Relaxed surfaces of Be (P63/mmc)

Miller indices refer to the conventional cell with roughly a = 2.3 Å, c = 3.6 Å. A slab's termination, or an adsorbate's site, needn't be the most stable one. Unless it was free, the lattice is the bulk crystal's, which may come from another functional.

A (0001) slab (Be8), relaxed in r2SCAN:
8
Lattice="2.2607 0 0 -1.1303 1.9578 0 0 0 25.9182" pbc="T T F"
Be 0 1.305 6.626
Be 1.13 0.653 8.467
Be 0 1.305 10.273
Be 1.13 0.653 12.065
Be 0 1.305 13.854
Be 1.13 0.653 15.646
Be 0 1.305 17.451
Be 1.13 0.653 19.293

A (10-10) slab (Be16), relaxed in r2SCAN:
16
Lattice="2.2607 0 0 0 3.5709 0 0 0 27.7772" pbc="T T F"
Be 1.13 2.678 6.868
Be 0 0.893 7.357
Be 0 2.678 8.752
Be 1.13 0.893 9.301
Be 1.13 2.678 10.667
Be 0 0.893 11.263
Be 0 2.678 12.59
Be 1.13 0.893 13.236
Be 1.13 2.678 14.541
Be 0 0.893 15.187
Be 0 2.678 16.514
Be 1.13 0.893 17.111
Be 1.13 2.678 18.476
Be 0 0.893 19.025
Be 0 2.678 20.42
Be 1.13 0.893 20.909

A (10-11) slab (Be18), relaxed in r2SCAN:
18
Lattice="2.2607 0 0 1.1303 4.0724 0 0 0 27.4398" pbc="T T F"
Be 2.261 1.725 6.753
Be 1.13 3.538 6.981
Be 1.13 0.764 8.377
Be 2.261 2.632 8.754
Be 1.13 3.914 10.123
Be 1.13 1.715 10.449
Be 2.261 2.974 11.858
Be 2.261 0.78 12.145
Be 1.13 2.03 13.578
Be 2.261 3.907 13.861
Be 2.261 1.084 15.295
Be 1.13 2.963 15.582
Be 1.13 0.149 16.991
Be 2.261 2.022 17.317
Be 1.13 3.305 18.685
Be 1.13 1.1 19.062
Be 2.261 2.398 20.459
Be 2.261 0.139 20.687

A (20-21) slab (Be30), relaxed in r2SCAN:
30
Lattice="2.2607 0 0 1.1303 7.4053 0 0 0 26.7943" pbc="T T F"
Be 1.13 0.585 6.841
Be 1.13 6.195 6.889
Be 1.13 4.092 7.677
Be 2.261 2.198 7.824
Be 2.261 0.157 8.694
Be 2.261 5.678 8.693
Be 2.261 3.574 9.552
Be 1.13 1.705 9.719
Be 2.261 7.046 10.542
Be 1.13 5.165 10.594
Be 1.13 3.095 11.435
Be 2.261 1.197 11.593
Be 1.13 6.536 12.392
Be 2.261 4.649 12.514
Be 2.261 2.578 13.314
Be 1.13 0.687 13.48
Be 2.261 6.021 14.28
Be 1.13 4.134 14.402
Be 1.13 2.068 15.202
Be 2.261 0.169 15.359
Be 1.13 5.504 16.201
Be 2.261 3.624 16.252
Be 2.261 1.56 17.075
Be 2.261 7.096 17.243
Be 1.13 3.108 18.1
Be 2.261 4.992 18.101
Be 1.13 1.066 18.971
Be 1.13 6.577 19.117
Be 1.13 4.475 19.905
Be 2.261 2.679 19.954

A (0001) slab (Be6), relaxed in RPBE:
6
Lattice="2.2818 0 0 -1.1409 1.9761 0 0 0 22.4136" pbc="T T F"
Be 1.141 0.659 6.603
Be 0 1.317 8.468
Be 1.141 0.659 10.298
Be 0 1.317 12.116
Be 1.141 0.659 13.945
Be 0 1.317 15.81

A (0001) slab with H added as an adsorbate (Be42H), relaxed in RPBE with the first 28 atoms held:
43
Lattice="-1.1409 5.9283 0 -5.7046 1.9761 0 0 0 22.4136" pbc="T T F"
Be -1.141 0.659 5.353
Be -4.564 2.635 5.353
Be -2.282 2.635 5.353
Be -5.705 4.611 5.353
Be -3.423 4.611 5.353
Be -1.141 4.611 5.353
Be -4.564 6.587 5.353
Be -2.282 1.317 7.218
Be -5.705 3.294 7.218
Be -3.423 3.294 7.218
Be -1.141 3.294 7.218
Be -4.564 5.27 7.218
Be -2.282 5.27 7.218
Be -5.705 7.246 7.218
Be -1.141 0.659 9.048
Be -4.564 2.635 9.048
Be -2.282 2.635 9.048
Be -5.705 4.611 9.048
Be -3.423 4.611 9.048
Be -1.141 4.611 9.048
Be -4.564 6.587 9.048
Be -2.282 1.317 10.866
Be -5.705 3.294 10.866
Be -3.423 3.294 10.866
Be -1.141 3.294 10.866
Be -4.564 5.27 10.866
Be -2.282 5.27 10.866
Be -5.705 7.246 10.866
Be -1.141 0.659 12.625
Be -4.568 2.634 12.704
Be -2.279 2.631 12.704
Be -5.718 4.609 12.696
Be -3.421 4.615 12.704
Be -1.135 4.623 12.696
Be -4.556 6.576 12.696
Be -2.295 1.325 14.531
Be -5.691 3.301 14.531
Be -1.14 3.333 14.534
Be -4.598 5.251 14.534
Be -2.282 5.254 14.531
Be -5.671 7.226 14.534
Be -3.423 3.294 14.564
H -1.141 0.659 15.366

A (0001) slab with H added as an adsorbate (Be42H), relaxed in RPBE with the first 28 atoms held:
43
Lattice="-1.1409 5.9283 0 -5.7046 1.9761 0 0 0 22.4136" pbc="T T F"
Be -1.141 0.659 5.353
Be -4.564 2.635 5.353
Be -2.282 2.635 5.353
Be -5.705 4.611 5.353
Be -3.423 4.611 5.353
Be -1.141 4.611 5.353
Be -4.564 6.587 5.353
Be -2.282 1.317 7.218
Be -5.705 3.294 7.218
Be -3.423 3.294 7.218
Be -1.141 3.294 7.218
Be -4.564 5.27 7.218
Be -2.282 5.27 7.218
Be -5.705 7.246 7.218
Be -1.141 0.659 9.048
Be -4.564 2.635 9.048
Be -2.282 2.635 9.048
Be -5.705 4.611 9.048
Be -3.423 4.611 9.048
Be -1.141 4.611 9.048
Be -4.564 6.587 9.048
Be -2.282 1.317 10.866
Be -5.705 3.294 10.866
Be -3.423 3.294 10.866
Be -1.141 3.294 10.866
Be -4.564 5.27 10.866
Be -2.282 5.27 10.866
Be -5.705 7.246 10.866
Be -1.136 0.661 12.7
Be -4.564 2.63 12.7
Be -2.282 2.635 12.662
Be -5.694 4.604 12.679
Be -3.422 4.623 12.679
Be -1.145 4.614 12.7
Be -4.575 6.582 12.679
Be -2.318 1.343 14.509
Be -1.144 3.249 14.509
Be -3.383 3.313 14.509
Be -5.7 3.284 14.561
Be -4.564 5.27 14.55
Be -2.276 5.278 14.561
Be -5.715 7.247 14.561
H 0 0 15.444

A (0001) slab with OH added as an adsorbate (Be42HO), relaxed in RPBE with the first 28 atoms held:
44
Lattice="-1.1409 5.9283 0 -5.7046 1.9761 0 0 0 22.4136" pbc="T T F"
Be -1.141 0.659 5.353
Be -4.564 2.635 5.353
Be -2.282 2.635 5.353
Be -5.705 4.611 5.353
Be -3.423 4.611 5.353
Be -1.141 4.611 5.353
Be -4.564 6.587 5.353
Be -2.282 1.317 7.218
Be -5.705 3.294 7.218
Be -3.423 3.294 7.218
Be -1.141 3.294 7.218
Be -4.564 5.27 7.218
Be -2.282 5.27 7.218
Be -5.705 7.246 7.218
Be -1.141 0.659 9.048
Be -4.564 2.635 9.048
Be -2.282 2.635 9.048
Be -5.705 4.611 9.048
Be -3.423 4.611 9.048
Be -1.141 4.611 9.048
Be -4.564 6.587 9.048
Be -2.282 1.317 10.866
Be -5.705 3.294 10.866
Be -3.423 3.294 10.866
Be -1.141 3.294 10.866
Be -4.564 5.27 10.866
Be -2.282 5.27 10.866
Be -5.705 7.246 10.866
Be -3.423 4.611 12.619
Be -1.171 0.649 12.695
Be -4.564 2.639 12.712
Be -2.275 2.666 12.694
Be -5.681 4.59 12.694
Be -1.144 4.609 12.712
Be -4.56 6.585 12.712
Be -2.273 1.391 14.478
Be -1.08 3.249 14.478
Be -5.773 3.264 14.478
Be -3.419 3.19 14.588
Be -4.655 5.318 14.588
Be -2.194 5.324 14.588
Be -5.704 7.246 14.567
O -3.422 4.61 15.522
H -3.422 4.61 16.492

A (0001) slab with OH added as an adsorbate (Be42HO), relaxed in RPBE with the first 28 atoms held:
44
Lattice="-1.1409 5.9283 0 -5.7046 1.9761 0 0 0 22.4136" pbc="T T F"
Be -1.141 0.659 5.353
Be -4.564 2.635 5.353
Be -2.282 2.635 5.353
Be -5.705 4.611 5.353
Be -3.423 4.611 5.353
Be -1.141 4.611 5.353
Be -4.564 6.587 5.353
Be -2.282 1.317 7.218
Be -5.705 3.294 7.218
Be -3.423 3.294 7.218
Be -1.141 3.294 7.218
Be -4.564 5.27 7.218
Be -2.282 5.27 7.218
Be -5.705 7.246 7.218
Be -1.141 0.659 9.048
Be -4.564 2.635 9.048
Be -2.282 2.635 9.048
Be -5.705 4.611 9.048
Be -3.423 4.611 9.048
Be -1.141 4.611 9.048
Be -4.564 6.587 9.048
Be -2.282 1.317 10.866
Be -5.705 3.294 10.866
Be -3.423 3.294 10.866
Be -1.141 3.294 10.866
Be -4.564 5.27 10.866
Be -2.282 5.27 10.866
Be -5.705 7.246 10.866
Be -4.581 2.614 12.649
Be -3.423 4.611 12.621
Be -1.114 4.607 12.649
Be -4.573 6.612 12.649
Be -1.163 0.661 12.743
Be -2.269 2.653 12.743
Be -5.695 4.591 12.743
Be -3.52 3.348 14.442
Be -2.28 5.158 14.441
Be -4.468 5.326 14.442
Be -5.705 7.246 14.52
Be -2.325 1.306 14.636
Be -5.673 3.262 14.636
Be -1.129 3.337 14.636
O -1.141 1.976 15.672
H -1.142 1.976 16.641
